Relaxed surfaces of Ag2HgGeS4 (Pmn21)

Miller indices refer to the conventional cell with roughly a = 8.0 Å, b = 6.9 Å, c = 6.6 Å. A slab's termination, or an adsorbate's site, needn't be the most stable one. Unless it was free, the lattice is the bulk crystal's, which may come from another functional.

A (110) slab (8 Ag, 4 Ge, 4 Hg and 16 S atoms), relaxed in r2SCAN+rVV10 with the first 12 atoms held:
32
Lattice="6.6631 0 0 0 10.4699 0 0 0 23.6495" pbc="T T F"
S 4.08 7.563 9.996
Ag 6.569 7.439 10.16
S 0.748 3.114 10.858
Ag 3.237 2.939 10.967
S 4.135 0.576 11.154
Hg 0.036 0.652 11.237
Hg 3.367 6.957 12.412
S 0.803 7.033 12.495
Ag 6.569 4.67 12.683
S 4.08 4.495 12.791
Ag 3.237 0.17 13.489
S 0.748 0.046 13.654
S 0.715 2.503 7.148
S 4.043 10.143 7.568
Hg 3.02 1.936 7.784
Ag 6.337 0.412 7.948
S 0.548 5.852 8.318
Ge 0.001 3.813 8.825
S 4.406 3.788 8.777
Ag 2.872 5.711 8.904
S 1.128 9.585 9.538
Ge 3.357 9.624 9.626
Ge 0.026 8.456 14.024
S 4.46 8.494 14.111
Ag 6.203 1.898 14.746
Ge 3.333 3.796 14.824
S 1.075 3.821 14.872
S 3.88 1.757 15.332
Ag 3.006 7.197 15.702
Hg 6.351 5.673 15.865
S 0.712 7.936 16.082
S 4.046 5.106 16.502

A (230) slab (24 Ag, 12 Ge, 12 Hg and 48 S atoms), relaxed in r2SCAN+rVV10 with the first 50 atoms held:
96
Lattice="6.6631 0 0 0 27.1656 0 0 0 28.455" pbc="T T F"
Ag 3.237 2.799 11.211
Ag 6.569 21.059 11.218
Ag 6.569 7.37 11.282
Ge 0.032 14.218 11.256
S 4.471 14.26 11.325
S 0.748 16.334 11.284
S 4.08 20.866 11.291
Hg 3.367 23.356 11.391
S 0.803 23.414 11.487
S 4.135 10.72 12.95
Hg 0.036 10.778 13.046
S 0.748 13.267 13.146
S 1.14 19.873 13.112
Ag 6.569 4.169 13.227
Ag 3.237 13.074 13.22
S 4.08 17.799 13.154
Ge 3.364 19.915 13.181
Ag 3.237 26.763 13.155
S 4.08 3.976 13.3
Ag 6.569 17.645 13.291
Ge 0.032 24.494 13.265
S 4.471 24.535 13.334
S 0.748 26.61 13.292
Hg 3.367 6.465 13.4
S 0.803 6.524 13.496
S 4.135 20.995 14.959
S 1.14 2.983 15.121
Hg 0.036 21.053 15.055
S 4.08 0.909 15.163
Ge 3.364 3.025 15.19
Ag 3.237 9.873 15.164
Ag 6.569 14.444 15.235
Ag 3.237 23.35 15.228
S 0.748 23.542 15.155
Ag 6.569 0.755 15.3
Ge 0.032 7.603 15.274
S 4.471 7.645 15.343
S 0.748 9.719 15.301
S 4.08 14.251 15.308
Hg 3.367 16.741 15.409
S 0.803 16.799 15.505
S 4.135 4.105 16.968
Hg 0.036 4.163 17.064
S 1.14 13.258 17.13
Ag 3.237 6.459 17.237
S 0.748 6.652 17.164
S 4.08 11.184 17.171
Ge 3.364 13.3 17.199
Ag 3.237 20.148 17.173
Ag 6.569 24.72 17.244
S 3.988 0.198 7.249
S 0.701 3.109 7.347
Ag 6.252 0.954 7.707
Hg 2.994 2.384 7.917
S 1.074 26.505 9.012
S 3.935 24.285 9.058
S 4.36 4.071 9.2
Ge 6.619 4.08 9.228
S 0.53 6.172 9.151
Ge 3.313 26.401 9.152
S 4.04 10.487 9.251
S 0.753 13.294 9.356
Ag 6.346 11.097 9.728
Ag 6.241 24.645 9.707
Ag 2.843 5.953 9.764
Hg 3.077 12.699 9.931
S 4.072 0.408 10.906
Hg 0.005 0.522 11.047
S 0.693 3.002 11.083
S 1.141 9.581 11.094
S 4.106 7.513 11.199
Ge 3.366 9.606 11.189
Ag 3.052 16.154 11.714
Ag 6.384 11.364 16.741
Ge 0.034 17.913 17.266
S 0.774 20.006 17.256
S 4.473 17.937 17.361
S 4.025 24.516 17.372
Hg 3.337 26.996 17.408
S 0.74 27.111 17.549
Hg 6.409 14.82 18.524
Ag 2.91 2.873 18.748
Ag 3.014 16.421 18.727
Ag 6.175 21.565 18.691
S 4.085 14.224 19.099
S 0.709 17.031 19.204
Ge 3.288 23.439 19.227
Ge 6.645 1.117 19.303
S 3.861 21.346 19.304
S 1.028 23.448 19.255
S 4.405 1.014 19.443
S 0.603 3.233 19.397
Hg 6.325 25.135 20.538
Ag 2.92 26.565 20.748
S 4.033 24.41 21.108
S 0.656 0.154 21.206
